Relaxed structures from a DFT study of gaseous SiHMe; name: hydrido(methyl)silicon

They can include metastable forms and fragments. An ion may have rearranged or come apart. Learned potentials proposed many of the starting structures.

The neutral form of SiHMe (1 C, 4 H and 1 Si atoms, singlet), relaxed in ωB97X-D3(BJ):
6
pbc="F F F"
Si -0.269 0.228 1.419
H -0.616 -1.256 1.425
C 0.16 0.275 -0.424
H -0.702 -0.067 -1.011
H 0.965 -0.441 -0.632
H 0.462 1.262 -0.778

The cation of SiHMe (1 C, 4 H and 1 Si atoms, charge +1, doublet), relaxed in ωB97X-D3(BJ):
6
pbc="F F F"
Si -1.057 0.709 -0.263
H -1.059 1.895 0.64
C 0.312 -0.491 -0.139
H 0.242 -1.324 -0.837
H 0.318 -0.859 0.898
H 1.245 0.07 -0.3

The anion of SiHMe (1 C, 4 H and 1 Si atoms, charge -1, doublet), relaxed in ωB97X-D3(BJ):
6
pbc="F F F"
Si -0.424 -0.169 1.441
H -0.625 -1.66 1.067
C 0.171 0.371 -0.354
H -0.593 0.169 -1.116
H 1.084 -0.157 -0.659
H 0.386 1.446 -0.379
